Relaxed crystal structures

HfFeZn2 (Fm-3m), relaxed in r2SCAN:
{"group": "Fm-3m", "cell": {"a": 6.24}, "sites": [["Hf", "4a", 0, 0, 0], ["Fe", "4b", 0.5, 0.5, 0.5], ["Zn", "8c", 0.25, 0.25, 0.25]]}

HfFeZn2 (P3m1), relaxed in r2SCAN:
{"group": "P3m1", "cell": {"a": 5.014, "c": 8.298}, "sites": [["Hf", "1b", "1/3", "2/3", 0.065], ["Hf", "1b", "1/3", "2/3", 0.4197], ["Hf", "1c", "2/3", "1/3", 0.534], ["Zn", "1c", "2/3", "1/3", 0.9522], ["Zn", "1a", 0, 0, -0.0078], ["Zn", "1a", 0, 0, 0.4888], ["Fe", "3d", 0.8296, 0.1704, 0.238], ["Zn", "3d", 0.1703, 0.8297, 0.7406]]}

HfFeZn2 (R-3m), relaxed in r2SCAN:
{"group": "R-3m", "cell": {"a": 8.672, "c": 42.226}, "sites": [["Fe", "3a", 0, 0, 0], ["Hf", "3b", 0, 0, 0.5], ["Hf", "18h", -0.2069, 0.2069, 0.0486], ["Hf", "18h", -0.1808, 0.1808, 0.5469], ["Hf", "6c", 0, 0, 0.0619], ["Zn", "6c", 0, 0, 0.5661], ["Zn", "18h", 0.1596, -0.1596, 0.021], ["Zn", "18h", 0.1784, -0.1784, 0.522], ["Zn", "6c", 0, 0, 0.1752], ["Zn", "6c", 0, 0, 0.6635], ["Zn", "18h", 0.4479, -0.4479, 0.055], ["Zn", "18h", 0.4619, -0.4619, 0.5573], ["Fe", "18h", 0.1682, -0.1682, 0.0839], ["Fe", "9e", 0.5, 0, 0], ["Fe", "9d", 0.5, 0, 0.5], ["Fe", "6c", 0, 0, 0.2423]]}

HfFeZn2 (R3m), relaxed in r2SCAN:
{"group": "R3m", "cell": {"a": 5.025, "c": 124.595}, "sites": [["Zn", "3a", 0, 0, 0], ["Fe", "3a", 0, 0, 0.6995], ["Fe", "3a", 0, 0, 0.3984], ["Fe", "3a", 0, 0, 0.0974], ["Zn", "3a", 0, 0, 0.7967], ["Zn", "3a", 0, 0, 0.4977], ["Zn", "3a", 0, 0, 0.1981], ["Zn", "3a", 0, 0, 0.8986], ["Zn", "3a", 0, 0, 0.599], ["Zn", "3a", 0, 0, 0.2993], ["Hf", "3a", 0, 0, 0.338], ["Hf", "3a", 0, 0, 0.0367], ["Hf", "3a", 0, 0, 0.7358], ["Hf", "3a", 0, 0, 0.4349], ["Hf", "3a", 0, 0, 0.1333], ["Hf", "3a", 0, 0, 0.8346], ["Hf", "3a", 0, 0, 0.5357], ["Hf", "3a", 0, 0, 0.236], ["Hf", "3a", 0, 0, 0.9364], ["Hf", "3a", 0, 0, 0.6368], ["Hf", "3a", 0, 0, 0.6624], ["Hf", "3a", 0, 0, 0.3621], ["Hf", "3a", 0, 0, 0.0611], ["Hf", "3a", 0, 0, 0.7602], ["Hf", "3a", 0, 0, 0.4593], ["Zn", "3a", 0, 0, 0.1585], ["Zn", "3a", 0, 0, 0.8595], ["Zn", "3a", 0, 0, 0.5606], ["Zn", "3a", 0, 0, 0.2609], ["Zn", "3a", 0, 0, 0.9624], ["Fe", "9b", 0.498, 0.502, 0.3499], ["Fe", "9b", 0.5, 0.5, 0.0489], ["Fe", "9b", 0.5, 0.5, 0.748], ["Fe", "9b", 0.5011, 0.4989, 0.4469], ["Zn", "9b", 0.5004, 0.4996, 0.1472], ["Zn", "9b", 0.5012, 0.4988, 0.8478], ["Zn", "9b", 0.5011, 0.4989, 0.5483], ["Zn", "9b", 0.5012, 0.4988, 0.2487], ["Zn", "9b", 0.501, 0.499, 0.949], ["Zn", "9b", 0.501, 0.499, 0.6496]]}

HfZn5 (F-43m), no spin, relaxed in r2SCAN:
{"group": "F-43m", "cell": {"a": 7.185}, "sites": [["Hf", "4a", 0, 0, 0], ["Zn", "4c", 0.25, 0.25, 0.25], ["Zn", "16e", 0.626, 0.626, 0.626]]}

HfFeZn2 (R3m), relaxed in r2SCAN:
{"group": "R3m", "cell": {"a": 5.028, "c": 115.986}, "sites": [["Zn", "9b", 0.5019, 0.4981, 0.6667], ["Zn", "3a", 0, 0, 0.0185], ["Hf", "3a", 0, 0, 0.6818], ["Hf", "3a", 0, 0, 0.3566], ["Fe", "9b", 0.499, 0.501, 0.3697], ["Fe", "3a", 0, 0, 0.7204], ["Hf", "3a", 0, 0, 0.3827], ["Hf", "3a", 0, 0, 0.058], ["Fe", "9b", 0.5009, 0.4991, 0.071], ["Zn", "3a", 0, 0, 0.4223], ["Hf", "3a", 0, 0, 0.0841], ["Hf", "3a", 0, 0, 0.7589], ["Zn", "9b", 0.498, 0.502, 0.7741], ["Zn", "3a", 0, 0, 0.7838], ["Zn", "3a", 0, 0, 0.128], ["Zn", "3a", 0, 0, 0.4608], ["Zn", "3a", 0, 0, 0.805], ["Zn", "9b", 0.502, 0.498, 0.8147], ["Zn", "3a", 0, 0, 0.1665], ["Hf", "3a", 0, 0, 0.8298], ["Hf", "3a", 0, 0, 0.5046], ["Fe", "9b", 0.4992, 0.5008, 0.5177], ["Fe", "3a", 0, 0, 0.8683], ["Hf", "3a", 0, 0, 0.5307], ["Hf", "3a", 0, 0, 0.206], ["Fe", "9b", 0.5018, 0.4982, 0.219], ["Zn", "3a", 0, 0, 0.57], ["Hf", "3a", 0, 0, 0.2321], ["Hf", "3a", 0, 0, 0.9077], ["Zn", "9b", 0.4998, 0.5002, 0.922], ["Zn", "3a", 0, 0, 0.2741], ["Hf", "3a", 0, 0, 0.9361], ["Hf", "3a", 0, 0, 0.6112], ["Zn", "9b", 0.4982, 0.5018, 0.6259], ["Zn", "3a", 0, 0, 0.6357], ["Zn", "3a", 0, 0, 0.3127], ["Zn", "3a", 0, 0, 0.98], ["Zn", "3a", 0, 0, 0.6568]]}

HfFeZn2 (P3m1), relaxed in r2SCAN:
{"group": "P3m1", "cell": {"a": 5.07, "c": 54.485}, "sites": [["Zn", "3d", 0.5027, 0.4973, 0], ["Zn", "1b", "1/3", "2/3", 0.038], ["Hf", "1a", 0, 0, 0.0285], ["Hf", "1c", "2/3", "1/3", 0.0472], ["Fe", "3d", 0.1644, 0.8356, 0.075], ["Fe", "1a", 0, 0, 0.1117], ["Hf", "1c", "2/3", "1/3", 0.1026], ["Hf", "1b", "1/3", "2/3", 0.1208], ["Fe", "3d", 0.8348, 0.1652, 0.1485], ["Zn", "1c", "2/3", "1/3", 0.1861], ["Hf", "1b", "1/3", "2/3", 0.1763], ["Hf", "1a", 0, 0, 0.1948], ["Zn", "3d", 0.5002, 0.4998, 0.2253], ["Zn", "1b", "1/3", "2/3", 0.2644], ["Hf", "1a", 0, 0, 0.2562], ["Hf", "1c", "2/3", "1/3", 0.2747], ["Fe", "3d", 0.1666, 0.8334, 0.3021], ["Zn", "1a", 0, 0, 0.3397], ["Hf", "1c", "2/3", "1/3", 0.3295], ["Hf", "1b", "1/3", "2/3", 0.348], ["Zn", "3d", 0.8333, 0.1667, 0.3787], ["Zn", "1c", "2/3", "1/3", 0.4177], ["Hf", "1b", "1/3", "2/3", 0.4095], ["Hf", "1a", 0, 0, 0.428], ["Fe", "3d", 0.5001, 0.4999, 0.4554], ["Zn", "1b", "1/3", "2/3", 0.493], ["Hf", "1a", 0, 0, 0.4828], ["Hf", "1c", "2/3", "1/3", 0.5013], ["Zn", "3d", 0.1665, 0.8335, 0.5321], ["Zn", "1a", 0, 0, 0.5714], ["Hf", "1c", "2/3", "1/3", 0.5626], ["Hf", "1b", "1/3", "2/3", 0.5811], ["Fe", "3d", 0.8317, 0.1683, 0.609], ["Fe", "1c", "2/3", "1/3", 0.6458], ["Hf", "1b", "1/3", "2/3", 0.6366], ["Hf", "1a", 0, 0, 0.6547], ["Fe", "3d", 0.5007, 0.4993, 0.6824], ["Zn", "1b", "1/3", "2/3", 0.7204], ["Hf", "1a", 0, 0, 0.7099], ["Hf", "1c", "2/3", "1/3", 0.7277], ["Zn", "3d", 0.1649, 0.8351, 0.7596], ["Zn", "1c", "2/3", "1/3", 0.7789], ["Zn", "1a", 0, 0, 0.8044], ["Zn", "3d", 0.4981, 0.5019, 0.8187], ["Zn", "1c", "2/3", "1/3", 0.864], ["Zn", "3d", 0.165, 0.835, 0.8628], ["Zn", "1a", 0, 0, 0.9174], ["Zn", "3d", 0.4993, 0.5007, 0.9091], ["Zn", "1c", "2/3", "1/3", 0.9532], ["Zn", "3d", 0.1653, 0.8347, 0.9599]]}

HfFeZn2 (Pnma), relaxed in r2SCAN:
{"group": "Pnma", "cell": {"a": 16.435, "b": 5.053, "c": 8.701}, "sites": [["Hf", "4c", 0.0919, 0.25, 0.2422], ["Hf", "4c", 0.3496, 0.25, 0.581], ["Hf", "4c", 0.4081, 0.25, 0.2526], ["Fe", "4a", 0, 0, 0], ["Fe", "4c", 0.0015, 0.25, 0.7558], ["Fe", "4c", 0.1195, 0.25, 0.9187], ["Zn", "4b", 0, 0, 0.5], ["Zn", "4c", 0.1502, 0.25, 0.6002], ["Zn", "4c", 0.2467, 0.25, 0.0843], ["Zn", "4c", 0.3734, 0.25, 0.9101], ["Zn", "8d", 0.2466, 0.503, 0.8309]]}
